Relaxed structures: AlPd on amorphous ZrO2

The learned potential PET-MAD made the oxide and the electrode by melting and quenching. DFT then relaxed the atoms toward forces of 0.1 eV/Å.

A periodic stack of oxide and electrode (Al39O84Pd38Zr42), relaxed in r2SCAN:
203
Lattice="10.5 0 0 0 10.5 0 0 0 26.2411" pbc="T T T"
Zr 1.981 2.553 0.14
Zr 9.464 0.182 0.226
Zr 1.809 8.076 0.188
Zr 7.367 2.911 0.53
O 0.154 9.098 0.464
Zr 9.627 5.618 0.554
O 3.174 4.071 0.735
O 0.637 3.966 1.124
O 0.817 6.532 1.122
O 3.506 6.584 1.086
O 5.572 9.675 1.145
O 0.632 1.28 1.221
O 3.29 1.267 1.18
O 6.11 7.149 1.418
O 2.883 9.12 1.516
O 8.229 9.328 1.584
O 5.921 1.803 1.659
O 8.532 4.247 1.707
O 5.813 4.419 1.708
O 8.471 1.425 1.765
Zr 2.144 5.234 2.104
O 8.878 6.734 2.106
Zr 4.459 8.031 2.386
Zr 6.888 0.103 2.529
Zr 2.237 0.389 2.65
Zr 10.087 2.726 2.638
Zr 7.111 5.892 2.751
Zr 9.323 8.444 3.168
Zr 5.284 3.131 3.312
O 0.636 9.455 3.323
O 3.446 4.266 3.444
O 2.721 6.86 3.511
O 1.301 1.966 3.565
O 0.484 4.505 3.607
O 3.819 1.639 3.767
O 5.326 6.727 3.845
O 5.665 9.295 3.767
O 6.863 4.353 4.114
O 3.217 9.668 4.069
O 8.327 10 4.068
O 6.307 1.437 4.221
O 9.064 2.335 4.303
O 7.848 7.297 4.263
O 0.05 7.143 4.646
Zr 1.731 8.337 4.715
Zr 2.492 2.863 5.062
Zr 3.871 5.75 5.087
Zr 4.665 0.302 5.187
Zr 0.148 5.278 5.429
Zr 6.446 8.087 5.409
Zr 8.113 1.055 5.45
O 4.758 3.77 5.464
O 2.149 4.828 5.746
O 3.126 7.423 6
O 6.483 10.13 6.03
O 3.104 1.271 6.241
O 0.826 2.566 6.16
Zr 6.775 4.379 6.215
O 8.79 4.978 6.212
O 5.621 6.195 6.316
O 1.565 9.441 6.415
O 7.146 2.44 6.747
O 9.477 0.341 6.833
Zr 1.049 0.868 7.12
Al 2.842 8.426 7.48
Pd 5.295 9.19 7.793
Al 9.126 5.616 8.001
Al 5.54 6.667 8.168
Pd 0.356 7.445 8.349
Pd 7.776 7.757 8.349
Al 8.801 9.97 8.28
Al 7.119 2.508 8.557
Pd 3.427 0.528 8.677
Pd 0.894 4.625 8.988
Pd 7.168 4.883 9.303
Pd 3.08 6.601 9.313
Al 2.87 3.065 9.446
Al 1.537 9.4 9.611
Al 5.945 0.232 9.716
Al 9.455 3.23 9.701
Pd 0.92 1.444 9.887
Al 4.315 8.613 9.957
Pd 8.214 1.034 10.138
Pd 5.178 2.551 10.099
Al 4.839 5.045 10.203
Pd 9.707 9.237 10.366
Al 0.9 6.696 10.64
Al 8.328 7.125 10.662
Al 3.262 0.599 11.058
Pd 6.683 8.898 11.174
Al 1.172 3.742 11.384
Pd 9.471 5.131 11.415
Al 7.297 3.509 11.598
Pd 2.494 8.48 11.68
Pd 3.129 5.372 11.939
Pd 6.489 5.962 12.115
Al 0.678 10.289 12.144
Pd 9.606 2.404 12.163
Pd 6.388 1.216 12.358
Al 4.111 2.943 12.384
Pd 10.269 7.805 12.642
Al 4.754 7.881 12.571
Al 8.501 10.261 12.615
Pd 1.911 1.79 12.795
Al 0.755 5.581 13.28
Pd 3.998 10.452 13.303
Al 7.93 7.175 13.696
Pd 5.986 3.589 13.896
Pd 6.351 9.321 13.926
Pd 8.69 4.692 14.071
Pd 2.669 7.008 14.116
Al 8.085 2.136 14.186
Al 4.794 5.733 14.193
Pd 10.2 0.849 14.413
Al 0.334 3.152 14.441
Pd 2.791 3.973 14.393
Pd 1.699 9.53 14.38
Al 5.595 1.13 14.837
Pd 8.9 9.09 14.875
Al 2.728 1.364 15.103
Al 0.307 7.556 15.086
Al 4.175 8.799 15.329
Al 6.852 5.145 15.867
Pd 0.586 5.221 15.87
Al 4.648 3.744 16.202
Al 6.839 8.331 16.217
Pd 8.726 6.634 16.268
Pd 6.987 2.634 16.444
Al 2.861 5.65 16.357
Al 0.349 9.925 16.509
Al 9.152 3.94 16.628
Pd 5.018 6.606 16.645
Al 9.038 1.203 16.689
Pd 1.074 2.078 16.831
Pd 2.106 8.039 16.869
Pd 4.429 1.478 17.012
Pd 4.912 9.235 17.646
Pd 8.645 9.336 17.631
Al 2.645 10.424 17.62
Al 6.678 0.553 17.926
Al 10.431 7.253 17.914
O 2.272 0.168 19.383
Zr 1.843 2.197 19.57
O 10.22 6.621 19.572
O 6.91 1.075 19.671
O 1.856 4.319 19.929
O 2.868 7.272 19.866
O 10.453 2.462 20.11
O 8.479 4.105 20.119
O 4.902 4.778 20.25
O 6.776 6.954 20.303
O 4.941 9.677 20.446
Zr 2.932 9.094 20.523
Zr 8.425 2.085 20.55
Zr 10.421 4.74 20.622
Zr 6.761 5.074 20.822
Zr 3.23 5.599 20.829
O 3.413 2.018 20.974
Zr 5.36 1.135 21.186
O 0.953 9.198 21.237
Zr 9.945 7.827 21.279
O 8.336 8.989 21.277
O 6.685 2.819 21.535
Zr 6.252 8.406 21.499
O 1.105 6.296 21.848
O 8.949 6.108 22.027
O 4.466 7.384 22.135
O 8.933 1.248 22.337
O 0.128 3.932 22.425
O 6.498 10.377 22.386
O 3.122 9.594 22.535
O 2.892 4.518 22.597
O 1.296 1.426 22.744
O 6.396 5.254 22.809
O 4.874 1.894 23.034
Zr 2.965 2.54 23.118
Zr 1.162 9.97 23.205
O 10.014 8.627 23.263
Zr 8.338 9.882 23.285
O 7.176 7.982 23.513
O 8.282 3.67 23.585
Zr 1.271 5.351 23.619
Zr 6.214 3.331 23.692
Zr 9.919 2.487 23.78
Zr 8.075 5.922 23.865
Zr 3.866 8.119 23.927
O 10.151 0.414 24.484
O 1.354 3.353 24.582
O 4.469 4.026 24.61
O 2.421 6.713 24.68
O 10.036 5.487 24.765
O 2.205 9.216 24.813
O 5.017 9.523 24.905
O 3.153 1.513 24.974
O 5.21 6.972 25.137
O 6.263 1.893 25.318
O 7.842 9.94 25.303
O 6.855 4.541 25.508
O 9.089 2.35 25.744
O 8.169 6.871 25.76
Zr 6.676 8.305 25.887
Zr 4.765 0.711 26.002
Zr 4.837 5.223 26.144

A periodic stack of oxide and electrode (Al39O84Pd38Zr42), relaxed in r2SCAN:
203
Lattice="10.5 0 0 0 10.5 0 0 0 26.2284" pbc="T T T"
O 10.249 8.301 0.016
Zr 6.507 8.236 0.081
Zr 3.852 10.407 0.301
Zr 7.845 1.625 0.453
O 10.468 5.232 0.456
O 7.002 10.211 0.833
Zr 3.541 3.465 0.874
O 7.365 3.658 0.982
O 5.58 6.391 1.02
O 4.704 8.778 1.126
O 1.727 2.667 1.306
Zr 9.594 6.769 1.293
O 9.677 2.575 1.424
O 2.116 10.375 1.424
O 4.513 1.586 1.562
O 7.793 7.968 1.705
O 1.985 7.42 1.803
O 10.221 10.36 2.029
O 3.421 4.912 2.244
Zr 3.929 7.117 2.193
O 7.668 1.43 2.525
Zr 8.253 9.677 2.634
Zr 0.655 1.845 2.849
O 8.939 5.42 2.767
Zr 8.195 3.483 2.97
Zr 1.288 8.937 2.983
O 9.949 7.841 3.128
Zr 5.639 1.29 3.365
O 3.375 8.768 3.428
O 6.198 3.293 3.567
O 6.534 9.981 3.688
O 1.976 3.058 4.037
O 1.308 0.399 4.132
O 9.752 2.661 4.135
O 4.488 6.353 4.11
Zr 2.873 4.844 4.343
O 1.205 6.018 4.498
O 4.006 0.874 4.614
Zr 9.183 6.34 4.558
O 9.008 9.933 4.625
O 8.081 4.382 4.943
O 7.501 7.273 4.939
O 1.323 8.645 5.103
O 6.53 1.508 5.347
O 4.201 3.526 5.304
Zr 3.456 9.459 5.278
Zr 6.23 3.559 5.697
Zr 5.601 7.108 5.672
Zr 2.741 2.069 5.767
O 5.441 9.136 5.762
Zr 7.282 10.21 5.758
Zr 0.131 10.431 5.889
O 0.695 2.033 6.308
Zr 9.562 3.31 6.277
O 3.488 7.609 6.289
O 9.887 5.464 6.38
Zr 1.57 6.896 6.364
O 2.375 0.09 6.64
O 2.416 4.968 6.555
O 5.867 5.375 6.709
O 8.9 0.746 6.796
O 7.76 3.119 7.134
Pd 10.41 8.578 7.909
Al 9.637 6.124 8.097
Pd 7.477 8.173 8.305
Al 2.167 9.908 8.324
Al 2.36 4.607 8.363
Pd 4.46 8.229 8.406
Al 8.718 10.383 8.433
Al 5.851 5.94 8.459
Al 4.279 2.221 8.556
Al 7.272 2.252 8.623
Pd 5.958 0.116 8.653
Pd 1.64 2.25 8.77
Pd 1.337 6.713 9.325
Pd 10.367 4.257 9.575
Pd 5.817 3.878 9.871
Pd 7.919 5.997 9.989
Pd 9.423 1.59 10.083
Pd 3.896 5.977 10.097
Al 9.403 7.989 10.138
Pd 3.376 0.514 10.218
Pd 0.724 9.861 10.345
Al 5.913 8.195 10.399
Al 3.147 8.419 10.514
Al 8.147 3.669 10.697
Al 5.807 1.303 10.827
Pd 7.804 9.928 10.841
Pd 3.396 3.35 10.872
Al 1.277 1.895 11.204
Al 1.665 4.973 11.473
Al 5.917 5.51 11.816
Al 9.636 5.886 11.947
Pd 1.263 7.446 11.993
Pd 9.97 3.344 12.301
Al 9.88 9.376 12.332
Pd 4.836 9.881 12.253
Al 8.238 1.347 12.374
Pd 7.396 7.577 12.384
Al 2.256 10.064 12.426
Pd 6.47 3.154 12.538
Al 4.103 1.933 12.809
Pd 4.323 7.243 12.754
Pd 1.971 3.164 13.429
Pd 4.316 4.602 13.804
Al 0.367 1.114 13.919
Pd 8.204 5.245 13.95
Al 2.208 6.34 14.031
Al 6.183 9 14.133
Pd 8.505 10.098 14.227
Pd 5.972 1.033 14.26
Al 9.043 7.651 14.342
Pd 0.892 9.025 14.311
Al 10.419 4.203 14.537
Pd 2.923 0.682 14.636
Al 6.038 6.315 14.627
Al 3.446 8.771 14.645
Pd 8.686 2.391 14.681
Al 6.315 3.445 14.987
Al 3.388 2.967 15.687
Pd 1.791 4.852 15.9
Pd 0.755 2.216 16.13
Al 3.987 5.827 16.245
Al 10.428 6.334 16.259
Al 5.061 0.274 16.434
Al 9.341 0.731 16.444
Pd 5.134 8.134 16.377
Al 8.557 4.153 16.539
Pd 7.926 6.664 16.465
Pd 2.178 7.659 16.533
Al 7.359 9.457 16.53
Pd 9.778 8.75 16.618
Al 1.321 10.198 16.639
Pd 7.095 1.844 16.917
Pd 6.115 4.721 17.001
Pd 3.104 1.268 17.526
Al 5.013 2.747 18.02
Al 3.426 9.314 17.979
Al 8.903 7.554 18.487
O 2.183 6.459 19.333
O 9.599 6.402 19.717
O 3.756 8.945 19.699
O 5.026 3.113 19.792
O 1.496 3.371 19.791
O 8.026 8.419 19.82
O 8.509 1.999 19.947
Zr 0.792 5.248 20.02
Zr 8 10.452 20.155
O 6.091 0.49 20.264
O 10.208 0.044 20.362
Zr 10.498 2.168 20.571
Zr 6.892 3.151 20.753
Zr 3.313 7.213 20.76
Zr 4.221 0.149 20.957
Zr 3.499 3.727 21.137
O 4.57 5.66 21.082
O 2.959 1.716 21.297
O 9.93 3.981 21.299
Zr 8.354 6.91 21.33
O 7.388 5.007 21.386
O 1.995 5.288 21.662
O 1.865 8.131 21.806
Zr 0.501 9.644 21.997
O 4.434 8.838 22.143
O 5.366 3.503 22.226
O 6.629 7.528 22.198
O 9.685 8.13 22.195
O 7.942 10.303 22.232
O 0.182 1.451 22.507
O 7.873 2.449 22.484
O 5.203 0.746 22.739
O 2.36 10.285 22.815
Zr 5.742 5.802 22.905
O 3.078 3.477 23.177
Zr 8.909 4.097 23.215
O 8.867 6.118 23.25
Zr 6.17 9.413 23.218
O 3.724 6.511 23.412
Zr 2.257 1.644 23.606
Zr 2.972 8.446 23.741
Zr 8.875 0.918 23.824
Zr 2.026 5.311 23.879
Zr 5.489 2.463 24.018
O 0.346 4.214 23.96
O 10.309 9.759 23.963
O 6.886 4.352 24.068
O 1.238 7.166 24.186
Zr 9.5 7.755 24.364
O 7.707 8.847 24.555
O 5.947 6.698 24.704
O 6.914 1.275 24.777
O 4.934 9.263 24.828
O 9.046 2.806 24.902
O 3.825 1.475 24.998
O 1.047 1.52 25.163
O 2.369 9.499 25.356
O 5.037 3.739 25.69
O 2.348 4.309 25.65
O 9.209 0.467 25.807
O 8.238 6.541 25.919
Zr 0.344 3.438 26.049
Zr 6.602 5.14 26.015
Zr 0.564 10.179 26.196

A periodic stack of oxide and electrode (Al39O84Pd38Zr42), relaxed in r2SCAN:
203
Lattice="10.5 0 0 0 10.5 0 0 0 26.4724" pbc="T T T"
Zr 1.725 5.096 0.129
Zr 3.574 8.133 0.119
Zr 8.127 8.915 0.067
Zr 7.787 2.147 0.326
O 0.539 0.354 0.374
Zr 1.982 1.83 0.718
O 5.953 1.279 0.763
O 4.777 6.442 0.853
O 8.423 0.255 0.975
O 6.329 3.875 0.978
O 2.257 6.824 1.186
O 7.721 6.219 1.367
O 6.583 8.649 1.393
O 0.171 5.43 1.526
O 2.251 3.666 1.652
O 3.578 0.947 1.804
Zr 4.705 3.014 1.835
O 9.351 8.496 1.841
O 8.867 2.522 2.144
Zr 8.907 4.685 2.082
Zr 10.043 0.024 2.219
O 3.881 8.77 2.24
Zr 5.489 10.269 2.177
O 1.16 1.283 2.632
Zr 0.499 7.12 2.77
O 1.091 9.137 2.86
O 4.161 4.61 3.047
Zr 4.028 6.665 2.952
Zr 7.628 7.707 2.98
O 5.705 1.891 3.171
O 9.23 6.348 3.384
Zr 2.582 10.495 3.396
O 7.052 9.707 3.512
O 2.079 6.134 3.645
O 6.017 6.566 3.644
O 0.065 3.683 3.909
Zr 2.103 3.891 3.91
O 7.809 4.104 3.916
O 9.529 0.471 4.212
O 4.517 10.36 4.233
O 3.2 2.24 4.261
Zr 9.02 2.474 4.4
O 3.805 7.609 4.867
Zr 5.132 2.06 5.144
Zr 6.804 5.297 5.119
O 7.98 7.854 5.05
O 0.437 7.295 5.257
O 7.227 1.488 5.385
Zr 7.582 9.957 5.438
O 2.045 10.22 5.368
O 5.547 3.927 5.693
O 2.426 4.678 5.707
Zr 2.255 6.632 5.866
Zr 4.155 9.427 6.068
Zr 0.364 0.215 6.305
O 10.085 2.175 6.262
O 8.22 5.597 6.446
Zr 9.35 7.24 6.479
O 6.058 9.259 6.462
O 9.325 9.458 6.512
O 4.397 0.958 6.805
O 3.01 8.207 7.228
Al 0.139 2.772 7.87
Al 3.834 1.377 8.463
Pd 1.607 6.214 8.561
Pd 2.341 3.412 8.733
Pd 1.311 0.608 8.774
Al 2.224 8.667 8.797
Pd 10.104 8.617 8.881
Al 3.941 5.277 9.312
Pd 9.637 5.801 9.258
Al 9.469 0.624 9.537
Pd 7.481 9.648 9.925
Pd 4.894 3.131 10.113
Al 7.911 7.238 10.183
Pd 10.321 3.031 10.266
Al 8.075 4.415 10.495
Pd 3.368 10.081 10.504
Al 5.29 8.441 10.551
Al 1.469 4.893 10.725
Al 5.631 0.769 10.767
Pd 7.792 1.907 10.787
Al 2.52 1.972 10.807
Pd 3.154 7.101 10.773
Al 0.461 7.339 10.796
Pd 5.856 5.778 11.058
Pd 0.616 0.198 11.534
Al 8.641 10.157 12.035
Al 3.79 4.667 12.125
Pd 9.942 5.208 12.235
Al 6.428 3.362 12.282
Pd 7.003 8.24 12.444
Al 2.003 8.793 12.452
Al 9.507 2.438 12.709
Pd 1.659 3.387 12.703
Al 7.633 5.909 12.828
Pd 4.314 2.204 12.876
Pd 10.05 8.199 12.884
Al 4.44 10.121 12.869
Al 4.62 7.227 13.02
Pd 1.965 6.265 13.199
Al 1.997 0.959 13.417
Pd 7.144 1.106 13.532
Pd 5.347 4.893 14.082
Pd 10.022 0.268 14.178
Pd 8.07 3.877 14.332
Al 0.134 4.659 14.587
Pd 3.117 8.488 14.656
Pd 5.722 9.3 14.703
Pd 8.933 6.648 14.842
Al 8.136 9.224 14.831
Al 3.19 3.425 14.907
Al 5.848 2.607 15.08
Al 6.422 6.949 15.127
Pd 3.7 0.725 15.235
Pd 0.982 2.37 15.228
Al 0.95 7.309 15.169
Al 3.562 6.2 15.462
Al 8.663 1.701 15.69
Al 1.488 10.008 15.824
Pd 6.452 0.646 16.568
Pd 9.893 8.636 16.611
Pd 1.716 4.947 16.655
Pd 9.647 3.644 16.932
Pd 4.721 4.327 16.883
Pd 7.377 5.439 16.895
Al 4.554 9.199 16.985
Al 9.877 6.132 17.127
Pd 6.867 8.287 17.211
Pd 0.008 0.837 17.288
Al 4.371 1.99 17.3
Pd 2.459 7.754 17.435
Al 1.703 2.617 17.592
Al 7.21 3.066 17.64
Al 8.389 10.228 17.816
Al 5.179 6.551 17.871
Pd 2.767 0.224 17.956
Al 0.782 9.332 18.604
Al 1.974 5.937 18.96
Zr 6.033 0.751 19.37
O 7.287 2.481 19.393
O 7.888 10.245 19.568
O 5.016 6.159 19.668
O 2.649 4.426 19.883
Zr 4.638 4.139 20.127
O 4.731 2.107 20.445
O 0.229 9.419 20.365
O 1.133 6.296 20.502
O 10.488 2.478 20.65
O 7.481 7.623 20.606
Zr 5.384 7.867 20.698
O 5.21 9.921 20.72
O 9.337 4.686 21.017
Zr 8.405 2.778 21.086
Zr 0.902 4.219 21.155
Zr 8.732 9.202 21.179
O 6.742 4.36 21.408
Zr 1.616 8.095 21.537
O 2.54 10.148 21.573
Zr 0.807 0.816 21.717
O 3.6 7.544 21.697
O 9.134 0.755 21.904
O 2.34 2.264 21.935
Zr 8.038 6.036 21.861
Zr 4.133 0.822 21.977
O 9.625 7.447 22.024
O 6.617 1.659 22.161
O 4.276 4.564 22.185
O 5.981 7.106 22.586
O 7.576 9.415 22.815
O 0.59 9.252 23.032
O 0.75 4.035 23.131
O 8.331 3.161 23.164
Zr 5.957 3.498 23.217
O 1.706 6.804 23.171
Zr 3.76 6.166 23.386
O 0.724 1.333 23.649
O 4.259 2.28 23.608
O 4.861 10.261 23.627
Zr 7.859 0.934 23.664
O 8.829 5.737 23.722
Zr 2.277 2.842 24.038
Zr 10.357 7.194 24.022
Zr 6.058 8.615 24.077
O 5.84 4.984 24.513
Zr 9.649 3.896 24.653
O 6.511 2.179 24.845
O 2.874 4.867 24.778
O 4.41 7.474 24.773
Zr 0.896 10.156 24.952
O 9.048 1.775 25.185
O 7.116 10.129 25.177
O 2.591 0.95 25.257
O 9.752 8.721 25.26
Zr 4.802 1.056 25.443
O 0.249 5.71 25.357
O 7.105 7.465 25.423
O 2 8.616 25.476
O 0.996 3.186 25.768
O 3.862 2.698 26.378
O 8.614 4.115 26.383
Zr 6.359 5.695 26.392
O 4.668 9.758 26.379

A periodic stack of oxide and electrode (Al39O84Pd38Zr42), relaxed in r2SCAN:
203
Lattice="10.5 0 0 0 10.5 0 0 0 26.5451" pbc="T T T"
Zr 6.825 5.779 0.441
Zr 3.436 7.389 0.409
O 2.446 0.521 0.515
Zr 9.746 4.1 0.512
Zr 8.605 9.199 0.459
O 4.658 9.059 0.607
O 8.43 2.318 0.684
O 0.982 2.827 0.731
O 1.727 8.313 1.008
O 10.302 0.072 1.15
Zr 6.346 2.386 1.061
O 0.588 5.359 1.14
O 4.98 6.313 1.228
O 7.131 7.888 1.261
O 5.18 0.877 1.711
O 9.655 7.976 1.657
O 3.079 4.019 1.827
O 6.136 4.278 1.839
O 8.334 5.458 1.875
O 7.759 10.275 1.937
Zr 1.72 10.039 2.21
Zr 5.79 9.506 2.343
Zr 0.863 6.831 2.407
Zr 9.259 1.325 2.601
O 3.064 6.967 2.594
O 9.704 3.357 2.67
Zr 4.327 5.203 2.84
O 7.286 2.162 3.093
Zr 1.453 3.296 3.058
Zr 8.175 7.375 3.121
O 0.899 1.191 3.181
O 3.559 9.849 3.206
Zr 7.642 4.183 3.459
O 6.065 7.979 3.666
O 1.547 5.198 3.77
O 1.228 8.682 3.767
O 10.004 6.721 3.882
O 3.242 2.695 4.095
O 5.609 4.21 4.14
O 6.014 0.087 4.229
O 7.674 5.907 4.501
O 9.127 1.116 4.634
Zr 3.163 7.804 4.613
Zr 3.921 0.882 4.707
O 8.416 8.668 4.677
O 3.994 5.943 4.812
O 0.623 3.248 5.044
Zr 7.193 1.526 5.248
Zr 10.336 8.195 5.412
O 7.822 3.513 5.472
Zr 6.397 8.812 5.614
O 4.356 8.968 5.682
O 2.363 0.69 5.825
O 5.202 2.071 5.839
Zr 4.516 4.018 5.812
O 1.672 7.13 5.821
Zr 0.481 1.328 5.915
Zr 0.998 5.098 5.854
O 10.426 9.93 6.267
Zr 7.779 5.448 6.546
O 9.722 6.441 6.529
O 7.008 0.019 6.667
O 2.675 4.265 6.701
O 6.915 7.258 6.718
O 5.844 4.774 7.11
Pd 0.113 1.907 8.405
Al 2.147 3.784 8.414
Pd 10.304 4.542 8.441
Al 10.034 6.989 8.358
Pd 9.866 9.486 8.382
Al 6.574 10.465 8.435
Pd 6.316 7.899 8.802
Al 5.861 4.89 8.923
Pd 2.034 10.45 8.958
Al 8.266 3.424 9.128
Pd 5.859 2.186 9.356
Pd 1.938 6.176 9.549
Pd 8.073 5.934 9.679
Pd 8.405 1.096 9.806
Al 3.477 1.692 9.919
Pd 4.646 9.839 10.065
Pd 3.915 4.151 10.175
Al 8.141 9.034 10.2
Al 4.486 6.942 10.292
Al 0.203 0.316 10.575
Pd 10.365 7.903 10.637
Al 2.276 8.59 10.594
Pd 1.131 3.104 10.775
Al 10.389 5.387 10.872
Al 6.607 3.529 11.233
Al 9.278 2.574 11.716
Pd 6.327 7.952 11.672
Pd 2.523 0.356 11.848
Al 2.76 5.598 11.875
Pd 7.335 0.162 12.162
Pd 4.937 1.869 12.204
Pd 8.365 5.023 12.306
Pd 5.301 5.267 12.517
Al 8.651 7.762 12.533
Al 2.762 2.93 12.561
Al 4.941 9.88 12.637
Pd 3.47 7.843 12.753
Pd 10.457 9.684 12.83
Al 0.912 7.288 13.02
Pd 0.84 4.744 13.176
Pd 0.586 1.894 13.38
Pd 7.268 2.68 13.506
Al 2.183 9.714 13.998
Al 8.84 0.746 14.054
Al 5.449 7.121 14.154
Al 4.877 3.526 14.333
Al 9.479 3.632 14.384
Pd 7.144 8.983 14.37
Al 7.173 5.013 14.521
Pd 9.303 6.422 14.544
Pd 3.253 5.612 14.609
Al 5.977 0.849 14.731
Pd 3.429 1.397 14.677
Al 1.885 3.345 15.206
Al 9.606 8.792 15.234
Pd 4.368 9.195 15.196
Pd 0.522 0.303 15.581
Al 0.895 5.81 15.705
Al 7.413 7.212 16.144
Pd 1.707 8.242 16.082
Al 7.173 2.816 16.256
Pd 8.17 0.33 16.378
Pd 5.645 5.077 16.487
Al 9.897 2.176 16.688
Pd 9.064 4.544 16.72
Al 3.993 7.088 16.654
Al 4.289 2.799 16.843
Al 2.891 10.377 16.797
Al 6.14 9.53 16.852
Pd 1.968 2.06 17.345
Pd 9.776 7.239 17.272
Pd 2.857 4.902 17.391
Al 0.062 9.686 17.74
Al 0.635 4.135 17.995
Al 7.557 5.615 18.227
Al 1.533 6.912 18.226
Pd 5.996 7.525 18.181
O 0.298 10.476 19.411
O 0.631 4.101 19.853
O 1.661 7.487 19.928
O 3.951 9.553 19.883
Zr 2.415 0.369 19.966
O 7.604 5.313 19.989
Zr 2.703 4.039 20.231
O 3.092 2.125 20.404
O 5.63 7.577 20.408
O 7.481 0.306 20.543
O 3.948 5.647 20.561
O 8.48 2.62 20.675
Zr 9.341 4.465 20.697
Zr 9.515 0.783 20.832
Zr 3.533 7.672 20.815
Zr 5.902 9.635 20.916
Zr 5.998 5.711 21.252
O 9.874 6.27 21.532
O 5.69 3.792 21.644
Zr 0.389 7.945 21.554
O 1.928 9.642 21.643
O 9.572 9.444 21.71
O 5.252 0.782 21.798
Zr 6.739 2.034 21.797
O 0.454 1.718 21.882
O 2.186 4.279 22.247
O 4.415 8.739 22.365
O 2.133 7.343 22.577
O 6.932 8.792 22.64
O 9.565 4.014 22.698
O 7.388 5.644 22.956
O 4.855 6.269 22.997
O 8.274 0.912 23.063
Zr 0.848 3.143 23.267
Zr 2.746 9.303 23.533
O 9.94 7.796 23.645
Zr 8.634 9.412 23.616
O 6.76 2.776 23.697
Zr 9.38 5.818 23.779
Zr 2.773 5.81 23.931
Zr 5.881 4.58 24.108
Zr 5.619 8.108 24.098
O 0.825 5.158 24.257
O 3.94 4.213 24.446
O 4.477 9.982 24.543
O 1.37 10.234 24.583
O 3.425 7.714 24.797
O 1.959 2.378 24.855
Zr 8.016 1.868 24.98
O 9.918 2.705 25.124
O 7.464 8.661 25.164
O 5.936 6.413 25.268
O 9.226 0.054 25.368
O 8.82 5.492 25.723
Zr 0.658 1.038 25.93
O 6.738 3.916 25.937
O 6.492 0.985 25.978
O 2.749 5.665 26.072
Zr 4.387 0.469 26.301
Zr 2.806 3.627 26.332
O 4.44 2.53 26.506
